Relaxed structures: amorphous Si54B36Zn10 oxide

A learned potential made each cell by melting and quenching, and DFT then relaxed it at 0 K.

A cell of the glass, with its volume free (B14O65Si20Zn4), relaxed in r2SCAN+rVV10:
103
Lattice="11.3363 0 0 0 11.3363 0 0 0 11.3363" pbc="T T T"
O 0.26 1.387 0.226
O 7.829 6.723 0.289
B 2.457 5.933 0.576
O 3.644 5.255 0.661
O 5.549 7.982 0.688
O 9.323 2.643 0.803
O 5.347 3.591 0.804
Si 5.474 9.6 0.754
O 6.94 10.316 0.806
O 8.973 8.723 0.948
O 3.846 0.832 1.02
O 9.448 0.006 1.077
B 8.729 7.395 1.097
Si 10.299 1.387 1.186
B 4.224 4.076 1.268
Si 8.42 10.157 1.466
O 1.744 6.469 1.566
O 9.361 6.593 1.997
O 4.632 9.94 2.094
O 3.483 3.534 2.286
Si 4.354 0.179 2.398
O 10.85 1.637 2.68
O 5.784 0.692 2.94
B 2.073 6.631 2.913
B 10.288 6.9 2.942
O 8.28 10.09 3.067
O 10.649 8.178 3.228
O 1.918 7.892 3.412
O 3.203 0.428 3.485
O 10.885 5.88 3.64
Si 2.808 4.008 3.666
O 2.533 5.615 3.666
B 6.526 1.465 3.77
O 1.431 3.197 3.847
O 6.191 2.768 3.937
Si 0.035 2.4 4.004
Si 0.636 8.597 4.086
O 0.645 10.222 4.083
O 7.604 0.928 4.432
O 10.23 3.457 4.461
Si 8.188 10.744 4.531
B 3.312 0.092 4.795
O 3.895 3.796 4.849
Si 10.351 5.006 4.894
O 6.23 5.151 4.937
Si 5.49 3.704 5.034
O 0.194 1.282 5.156
O 3.731 10.179 5.17
O 9.64 10.77 5.239
O 8.892 5.587 5.296
Si 11.235 11.049 5.291
O 7.184 9.818 5.392
O 0.538 8.14 5.643
O 3.061 1.08 5.699
Si 7.402 5.698 5.923
O 0.134 5.132 6.07
O 7.113 7.249 6.211
O 5.818 3.044 6.494
Si 6.829 8.8 6.579
Si 3.892 9.76 6.747
O 0.569 10.52 6.673
B 3.384 1.008 7.03
O 5.26 8.945 6.963
Si 1.001 8.962 6.999
O 7.325 4.735 7.249
O 2.623 8.87 7.181
B 6.831 3.449 7.315
Si 0.034 4.688 7.632
O 3.879 11.175 7.568
O 3.196 2.131 7.749
O 9.577 1.916 7.792
O 0.274 3.1 7.759
O 7.797 9.13 7.836
O 9.941 5.228 8.134
B 10.91 2.011 8.175
O 7.316 2.566 8.243
Zn 10.262 7.182 8.152
O 0.279 8.361 8.264
O 1.172 5.416 8.578
B 8.536 2.114 8.654
B 7.778 8.311 8.947
O 0.185 1.105 8.99
O 8.66 7.306 9.115
Si 3.59 2.547 9.259
O 4.463 3.893 9.285
O 4.492 1.363 9.911
Zn 3.896 5.598 9.855
B 0.89 5.847 9.878
O 6.766 8.474 9.851
O 8.758 1.873 9.995
Zn 9.229 5.549 10.043
O 2.159 2.622 10.095
O 5.748 6.048 10.147
Si 1.19 1.291 10.257
O 2.242 0.051 10.384
Zn 6.177 4.108 10.54
O 11.081 5.948 10.516
O 2.141 6.146 10.549
O 8.121 4.073 10.628
Si 3.803 0.237 10.844
O 4.626 10.184 10.823
B 8.707 2.871 10.942
Si 6.462 7.266 10.896

A cell of the glass, with its volume free (B12O62Si20Zn4), relaxed in r2SCAN+rVV10:
98
Lattice="10.8667 0 0 0 10.8667 0 0 0 10.8667" pbc="T T T"
Si 6.261 1.5 0.232
O 3.527 4.148 0.195
O 5.491 2.91 0.303
O 2.621 9.008 0.32
B 4.885 4.152 0.379
Si 6.323 6.788 0.528
Zn 10.518 1.519 0.597
O 1.524 6.346 0.57
O 5.55 5.345 0.657
O 5.457 8.173 0.758
O 8.636 9.029 0.8
O 5.626 0.138 0.889
O 1.677 2.211 0.874
O 7.661 1.728 0.993
O 0.493 10.312 1.096
O 7.605 6.935 1.531
B 8.637 7.843 1.508
Si 5.453 9.561 1.624
B 2.272 6.188 1.681
Si 2.856 8.666 1.89
O 3.217 7.108 2.052
O 9.758 7.609 2.28
O 4.001 9.68 2.35
B 7.615 1.622 2.355
B 0.543 9.838 2.422
O 10.503 1.962 2.545
O 2.063 5.137 2.525
Zn 1.494 2.378 2.83
O 1.515 8.951 2.754
O 8.325 0.624 2.943
O 6.433 9.302 2.874
O 6.876 2.509 3.083
O 9.276 5.491 3.318
B 9.968 6.673 3.262
O 10.601 10.328 3.386
Si 9.809 0.871 3.523
B 2.9 4.737 3.554
O 2.867 3.385 3.713
O 0.054 6.901 4.231
O 3.696 5.517 4.327
B 7.243 2.634 4.421
Si 5.859 9.035 4.378
O 4.589 8.007 4.559
O 1.848 1.132 4.669
O 7.824 3.779 4.804
Si 9.011 4.846 4.8
O 5.371 10.474 4.922
O 9.722 1.45 5.024
Zn 3.389 2.236 5.084
O 7.112 8.307 5.089
O 7.088 1.59 5.272
O 10.381 4.196 5.341
Si 4.375 6.586 5.333
B 0.037 7.586 5.414
O 9.944 8.526 5.634
O 8.51 6.068 5.729
O 5.858 6.125 5.819
Si 5.811 0.818 5.908
Si 7.229 6.993 6.026
B 10.021 9.799 6.083
Si 1.294 0.856 6.167
B 9.065 1.024 6.217
O 4.736 1.944 6.208
O 0.364 10.414 6.318
O 8.871 10.503 6.258
O 0.918 7.307 6.402
Si 0.312 3.826 6.696
O 1.655 4.767 6.738
O 3.436 6.704 6.656
O 0.789 2.294 6.77
O 2.513 0.529 7.207
Si 1.939 6.317 7.152
O 6.262 0.069 7.255
O 8.917 1.828 7.259
O 7.41 7.528 7.51
O 10.262 4.222 7.959
O 1.73 6.551 8.75
Si 5.772 10.71 8.746
Si 2.786 0.614 8.784
Zn 8.913 1.383 9.03
Si 7.332 8.12 8.969
O 4.199 10.758 9.05
O 6.184 9.234 9.19
O 8.699 8.918 9.309
O 2.961 2.089 9.412
O 1.534 10.723 9.54
O 6.575 1.051 9.563
Si 10.541 4.16 9.551
O 1.263 3.966 9.815
O 6.934 6.863 9.904
O 10.324 5.734 10.025
Si 0.772 6.717 10.059
O 0.361 8.311 10.146
O 9.769 2.871 10.175
O 9.39 0.071 10.363
B 8.939 9.644 10.461
Si 2.374 3.075 10.564
Si 1.226 9.593 10.643

A cell of the glass, with its volume free (B14O65Si20Zn4), relaxed in r2SCAN+rVV10:
103
Lattice="11.2161 0 0 0 11.2161 0 0 0 11.2161" pbc="T T T"
O 9.148 1.472 0.145
Si 7.819 0.504 0.25
B 0.013 6.223 0.244
O 5.19 7.953 0.622
O 6.32 5.59 0.721
O 6.635 1.393 0.835
Zn 0.652 3.587 0.778
Si 8.804 9.036 0.798
Si 4.565 9.421 0.821
B 6.805 2.76 0.947
O 7.801 7.79 0.964
O 2.937 9.273 1.104
O 4.252 3.083 1.217
O 8.092 10.438 1.211
Si 6.383 7.089 1.302
O 10.691 6.303 1.527
O 10.07 8.85 1.774
O 7.197 3.315 2.126
O 5.19 10.132 2.143
Zn 3.285 4.326 2.249
Si 10.874 7.614 2.44
O 1.213 8.027 2.512
O 1.366 3.755 2.585
Si 2.218 9.253 2.603
O 6.18 7.007 2.9
O 1.482 10.66 2.947
O 3.748 5.899 3.052
Si 6.665 3.263 3.643
O 3.401 9.066 3.688
Si 4.691 10.069 3.696
O 5.771 1.922 3.806
Si 5.161 6.057 3.771
Si 0.776 3.1 3.947
O 10.371 3.199 3.935
O 1.192 1.545 3.979
O 5.854 4.591 3.987
O 10.377 7.368 3.957
B 1.427 0.22 4.1
O 4.148 0.288 4.208
B 4.611 1.56 4.39
O 9.472 0.898 4.608
O 7.886 3.115 4.684
O 5.722 9.43 4.724
O 9.986 9.846 4.8
B 9.057 10.841 4.786
Si 9.326 2.468 4.932
O 7.72 10.602 4.901
O 3.869 2.444 5.128
O 5.093 6.717 5.249
Si 10.622 8.407 5.174
B 6.972 9.502 5.223
O 1.214 3.864 5.324
O 0.981 8.614 5.443
O 1.616 10.914 5.354
B 1.748 9.663 5.887
O 7.404 8.509 6.049
O 9.697 2.648 6.503
O 4.146 4.679 6.534
O 9.929 7.825 6.506
Si 3.839 3.114 6.598
B 1.282 3.685 6.681
Si 5.024 6.019 6.693
O 2.605 9.434 6.913
O 2.336 3.021 7.238
O 6.488 5.526 7.19
Si 8.544 8.316 7.177
O 4.879 2.279 7.524
O 0.308 4.153 7.566
O 4.399 7.097 7.744
Si 9.993 3.599 7.772
O 8.93 4.791 7.867
O 8.751 9.743 7.904
B 3.099 9.519 8.166
Si 7.661 5.702 8.269
O 8.117 7.25 8.28
O 2.359 6.108 8.44
B 3.179 7.123 8.403
O 3.748 10.634 8.57
B 4.82 2.116 8.88
O 2.899 8.417 9.021
O 9.967 2.78 9.164
O 10.175 0.188 9.279
Si 8.981 10.311 9.377
O 5.24 0.962 9.478
Zn 1.386 5.149 9.624
B 4.581 11.005 9.603
O 4.304 3.097 9.669
O 7.133 5.432 9.743
O 7.67 11.09 9.959
Si 10.232 1.546 10.155
O 9.33 9.15 10.469
O 1.307 10.714 10.588
Zn 1.548 8.859 10.661
O 4.81 10.223 10.69
B 1.571 0.766 10.827
O 0.727 7.189 10.838
O 0.467 1.741 10.912
B 6.778 4.838 10.9
O 11.084 4.98 10.856
O 2.803 1.351 10.982
O 6.859 3.483 11.001
O 2.288 4.004 10.981
Si 3.458 2.874 11.057

A cell of the glass, with its volume free (B12O62Si20Zn4), relaxed in r2SCAN+rVV10:
98
Lattice="10.908 0 0 0 10.908 0 0 0 10.908" pbc="T T T"
O 8.19 4.698 0.096
O 9.888 9.671 0.083
Zn 7.256 7.809 0.316
B 10.119 0.101 0.425
B 0.987 6.418 0.717
O 6.85 2.903 0.81
Zn 9.382 5.9 0.838
B 7.721 3.946 1.11
B 4.641 7.056 1.195
O 5.939 7.134 1.494
O 1.743 7.388 1.452
O 5.718 10.213 1.461
O 10.176 0.567 1.72
O 0.233 5.49 1.713
O 8.542 7.403 1.788
O 8.179 4.197 2.415
O 3.887 7.049 2.382
B 2.521 6.945 2.463
O 3.471 10.067 2.875
Si 5.042 10.579 2.869
O 1.114 10.182 3.022
O 9.444 9.477 3.087
Si 10.478 10.682 3.115
O 4.98 1.281 3.18
Si 9.123 7.925 3.19
B 2.326 10.776 3.173
Si 0.466 5.814 3.318
O 2.021 6.258 3.523
Zn 5.557 6.548 3.51
O 10.435 7.083 3.615
O 2.417 1.148 3.682
O 5.942 4.753 3.661
Si 7.427 4.283 3.878
O 5.869 9.77 4
Si 3.859 1.651 4.307
O 0.168 4.64 4.381
O 7.504 2.798 4.532
O 8.198 7.805 4.538
O 10.206 0.507 4.567
O 3.693 3.12 4.905
O 8.263 5.242 4.965
O 5.624 7.372 5.175
Si 5.527 8.92 5.347
O 4.213 0.662 5.559
B 7.632 2.157 5.697
B 0.579 4.424 5.682
Si 8.47 6.677 5.677
O 6.958 0.94 5.798
O 4.031 9.245 5.889
B 3.491 10.476 5.95
O 1.894 4.618 6.043
O 10.772 9.272 6.035
Si 10.191 10.773 6.074
B 7.412 10.712 6.329
Si 3.058 3.545 6.351
O 9.952 6.847 6.377
O 2.213 10.634 6.36
O 10.601 3.97 6.6
O 6.561 9.596 6.561
O 8.702 10.542 6.716
O 8.35 2.581 6.772
O 7.524 6.948 6.999
Si 10.864 8.011 7.045
O 0.083 0.812 7.118
O 2.314 2.299 7.087
O 1.475 7.508 7.127
O 4.288 4.023 7.271
Si 1.686 0.863 7.392
Si 9.383 3.556 7.548
B 2.523 7.584 7.996
O 8.604 4.857 8.107
Zn 7.059 8.686 8.318
Si 7.545 6.021 8.389
O 3.079 8.782 8.377
O 6.012 5.566 8.54
O 2.972 6.43 8.548
O 10.389 8.468 8.564
Si 5.071 4.257 8.665
O 9.993 2.77 8.824
O 2.159 0.356 8.856
O 6.077 3.066 9.044
O 7.874 7.2 9.455
Si 2.636 9.852 9.506
B 9.485 1.821 9.653
O 8.14 1.612 9.798
O 4 4.482 9.86
O 6.432 9.306 10.04
Si 3.174 5.863 10.052
Si 10.807 8.601 10.153
O 5.693 0.96 10.348
O 10.34 1.01 10.335
Si 6.708 2.2 10.256
O 1.39 9.199 10.282
O 3.862 10.075 10.513
O 1.777 5.595 10.777
O 10.79 7.116 10.845
Si 5.431 10.355 10.775
O 4.108 6.925 10.864

A cell of the glass, with its volume free (B14O64Si20Zn3), relaxed in r2SCAN+rVV10:
101
Lattice="11.6304 0 0 0 11.6304 0 0 0 11.6304" pbc="T T T"
Si 5.023 9.011 0.345
O 10.978 6.71 0.376
B 10.334 7.938 0.378
Si 8.923 3.295 0.496
O 10.311 4.13 0.681
O 0.776 0.095 0.868
Si 1.759 3.983 1.107
O 0.961 2.631 1.246
O 5.35 7.686 1.23
O 5.308 10.29 1.294
O 5.307 5.349 1.418
Si 10.883 5.449 1.395
O 9.546 8.2 1.441
O 7.774 9.737 1.487
O 3.178 3.846 1.819
O 0.859 5.203 1.803
B 4.841 6.576 1.751
Zn 1.896 7.099 1.832
O 7.004 0.605 1.89
O 5.596 2.783 1.884
O 8.278 2.903 1.923
Si 0.631 1.225 1.986
B 8.94 9.275 2.005
Si 6.631 10.696 2.144
Si 4.717 4.053 2.234
Si 6.968 2.115 2.431
O 10.76 1.304 2.646
O 10.047 5.733 2.713
O 3.765 6.645 2.698
O 1.215 8.164 3.146
O 9.47 9.812 3.134
O 1.65 1.046 3.236
O 6.493 10.45 3.742
O 4.703 4.507 3.809
B 10.524 1.294 4.003
O 6.878 2.229 4.032
Si 3.812 5.814 4.173
Si 9.972 6.023 4.294
B 1.555 8.576 4.39
B 1.247 0.976 4.544
O 9.263 1.328 4.489
O 9.529 7.542 4.544
O 2.324 5.404 4.613
Si 9.655 9.162 4.613
O 2.145 9.789 4.665
O 11.565 1.24 4.9
O 8.892 4.981 4.893
O 11.395 5.687 4.964
Si 7.871 1.713 5.199
O 4.463 6.828 5.221
O 10.992 9.682 5.276
Si 7.014 10.476 5.292
O 2.121 0.618 5.508
Si 1.188 6.13 5.549
O 1.426 7.719 5.497
O 8.393 9.678 5.48
O 7.225 0.369 5.827
Si 2.37 10.72 5.987
O 6.008 9.624 6.209
O 8.042 2.9 6.288
Si 8.5 4.454 6.37
O 3.929 10.674 6.441
B 4.697 9.569 6.54
B 4.493 7.119 6.568
O 7.334 5.43 6.911
O 4.188 8.371 6.983
Zn 11.151 10.038 7.04
O 1.374 5.645 7.07
O 1.431 10.347 7.234
O 9.827 4.575 7.305
O 4.87 6.137 7.447
Si 6.367 6.057 8.041
B 1.059 5.615 8.392
B 10.151 5.072 8.534
O 6.807 7.564 8.484
O 10.815 10.174 8.837
O 11.435 5.377 8.885
Zn 1.455 10.252 9.152
O 2.051 5.858 9.306
O 6.51 5.14 9.374
O 9.19 5.295 9.469
O 8.389 9.267 9.644
O 1.845 8.541 9.832
Si 7.215 8.214 9.925
Si 9.816 9.915 10.062
O 1.71 0.042 10.298
Si 7.82 5.41 10.312
O 5.954 8.935 10.649
O 11.283 1.193 10.736
B 2.074 5.736 10.651
O 7.732 6.952 10.845
O 9.458 11.298 10.849
B 9.971 0.939 10.94
B 2.552 8.214 10.858
O 10.569 8.829 11.022
B 0.76 0.413 11.117
O 9.114 1.982 11.225
O 1.937 4.507 11.218
O 7.848 4.31 11.466
O 2.363 6.859 11.478
O 3.463 8.96 11.58
